Relaxed structures: Bi(0001) on MgO(001) (rock salt structure)

The metal film is strained to fit the substrate, and the learned potential PET-MAD placed it. DFT then relaxed the substrate's upper half and the film's two nearest planes, with the rest of the film rigid.

The strained film alone (36 Bi atoms), relaxed in r2SCAN+rVV10:
36
Lattice="-8.8994 0 0 -2.9665 -11.8659 0 0 0 30.7855" pbc="T T F"
Bi -9.627 -5.951 15.145
Bi -5.122 -5.96 15.139
Bi -7.608 -9.936 15.167
Bi -3.184 -9.904 15.175
Bi -7.132 -1.989 15.167
Bi -2.655 -1.961 15.165
Bi -7.41 -7.289 16.738
Bi -9.883 -11.244 16.791
Bi -5.426 -11.24 16.828
Bi -2.959 -7.295 16.808
Bi -9.386 -3.339 16.787
Bi -4.924 -3.331 16.757
Bi -9.582 -8.646 19.311
Bi -5.133 -8.646 19.311
Bi -7.11 -4.691 19.311
Bi -2.661 -4.691 19.311
Bi -4.638 -0.736 19.311
Bi -0.189 -0.736 19.311
Bi -7.44 -9.965 20.924
Bi -2.99 -9.965 20.924
Bi -9.418 -6.01 20.924
Bi -4.968 -6.01 20.924
Bi -6.946 -2.054 20.924
Bi -2.496 -2.054 20.924
Bi -9.747 -11.283 23.322
Bi -5.297 -11.283 23.322
Bi -7.275 -7.328 23.322
Bi -2.825 -7.328 23.322
Bi -9.253 -3.373 23.322
Bi -4.803 -3.373 23.322
Bi -9.582 -8.646 24.935
Bi -5.133 -8.646 24.935
Bi -7.11 -4.691 24.935
Bi -2.661 -4.691 24.935
Bi -4.638 -0.736 24.935
Bi -0.189 -0.736 24.935

The substrate's slab alone (48 Mg and 48 O atoms), relaxed in r2SCAN+rVV10:
96
Lattice="-8.8994 0 0 -2.9665 -11.8659 0 0 0 30.7855" pbc="T T F"
O -10.383 -10.383 5.5
O -7.416 -10.383 5.5
O -4.45 -10.383 5.5
Mg -8.899 -8.899 5.54
Mg -5.933 -8.899 5.54
Mg -2.966 -8.899 5.54
O -10.383 -7.416 5.5
O -7.416 -7.416 5.5
O -4.45 -7.416 5.5
Mg -8.899 -5.933 5.54
Mg -5.933 -5.933 5.54
Mg -2.966 -5.933 5.54
O -7.416 -4.45 5.5
O -4.45 -4.45 5.5
O -1.483 -4.45 5.5
Mg -8.899 -2.967 5.54
Mg -5.933 -2.967 5.54
Mg -2.966 -2.967 5.54
O -7.416 -1.483 5.5
O -4.45 -1.483 5.5
O -1.483 -1.483 5.5
Mg -5.933 0 5.54
Mg -2.966 0 5.54
Mg 0 0 5.54
Mg -10.383 -10.383 7.622
Mg -7.416 -10.383 7.622
Mg -4.45 -10.383 7.622
O -8.899 -8.899 7.622
O -5.933 -8.899 7.622
O -2.966 -8.899 7.622
Mg -10.383 -7.416 7.622
Mg -7.416 -7.416 7.622
Mg -4.45 -7.416 7.622
O -8.899 -5.933 7.622
O -5.933 -5.933 7.622
O -2.966 -5.933 7.622
Mg -7.416 -4.45 7.622
Mg -4.45 -4.45 7.622
Mg -1.483 -4.45 7.622
O -8.899 -2.966 7.622
O -5.933 -2.966 7.622
O -2.966 -2.966 7.622
Mg -7.416 -1.483 7.622
Mg -4.45 -1.483 7.622
Mg -1.483 -1.483 7.622
O -5.933 0 7.622
O -2.966 0 7.622
O 0 0 7.622
O -10.383 -10.383 9.72
O -7.416 -10.383 9.72
O -4.45 -10.383 9.72
Mg -8.899 -8.899 9.72
Mg -5.933 -8.899 9.72
Mg -2.966 -8.899 9.72
O -10.383 -7.416 9.72
O -7.416 -7.416 9.72
O -4.45 -7.416 9.72
Mg -8.899 -5.933 9.72
Mg -5.933 -5.933 9.72
Mg -2.966 -5.933 9.72
O -7.416 -4.45 9.72
O -4.45 -4.45 9.72
O -1.483 -4.45 9.72
Mg -8.899 -2.966 9.72
Mg -5.933 -2.966 9.72
Mg -2.966 -2.966 9.72
O -7.416 -1.483 9.72
O -4.45 -1.483 9.72
O -1.483 -1.483 9.72
Mg -5.933 0 9.72
Mg -2.966 0 9.72
Mg 0 0 9.72
Mg -10.383 -10.383 11.801
Mg -7.416 -10.383 11.801
Mg -4.45 -10.383 11.801
O -8.899 -8.899 11.841
O -5.933 -8.899 11.841
O -2.967 -8.899 11.841
Mg -10.383 -7.416 11.801
Mg -7.416 -7.416 11.801
Mg -4.45 -7.416 11.801
O -8.9 -5.933 11.841
O -5.933 -5.933 11.841
O -2.967 -5.933 11.841
Mg -7.416 -4.45 11.801
Mg -4.45 -4.45 11.801
Mg -1.483 -4.45 11.801
O -8.899 -2.966 11.841
O -5.933 -2.966 11.841
O -2.967 -2.966 11.841
Mg -7.416 -1.483 11.801
Mg -4.45 -1.483 11.801
Mg -1.483 -1.483 11.801
O -5.933 0 11.841
O -2.967 0 11.841
O 0 0 11.841

The strained film alone (36 Bi atoms), relaxed in r2SCAN+rVV10:
36
Lattice="-8.8994 0 0 -2.9665 -11.8659 0 0 0 30.7855" pbc="T T F"
Bi -7.789 -9.812 13.931
Bi -3.34 -9.812 13.931
Bi -9.767 -5.857 13.931
Bi -5.317 -5.857 13.931
Bi -7.295 -1.902 13.931
Bi -2.845 -1.902 13.931
Bi -10.049 -11.153 15.548
Bi -5.599 -11.153 15.548
Bi -7.577 -7.197 15.548
Bi -3.127 -7.197 15.548
Bi -9.555 -3.242 15.548
Bi -5.105 -3.242 15.548
Bi -9.753 -8.57 18.05
Bi -5.303 -8.57 18.05
Bi -7.28 -4.615 18.05
Bi -2.831 -4.615 18.05
Bi -4.808 -0.66 18.05
Bi -0.359 -0.66 18.05
Bi -7.61 -9.889 19.663
Bi -3.16 -9.889 19.663
Bi -9.588 -5.933 19.663
Bi -5.138 -5.933 19.663
Bi -7.116 -1.978 19.663
Bi -2.666 -1.978 19.663
Bi -9.917 -11.207 22.061
Bi -5.468 -11.207 22.061
Bi -7.445 -7.252 22.061
Bi -2.996 -7.252 22.061
Bi -9.423 -3.297 22.061
Bi -4.973 -3.297 22.061
Bi -9.753 -8.57 23.674
Bi -5.303 -8.57 23.674
Bi -7.28 -4.615 23.674
Bi -2.831 -4.615 23.674
Bi -4.808 -0.66 23.674
Bi -0.359 -0.66 23.674
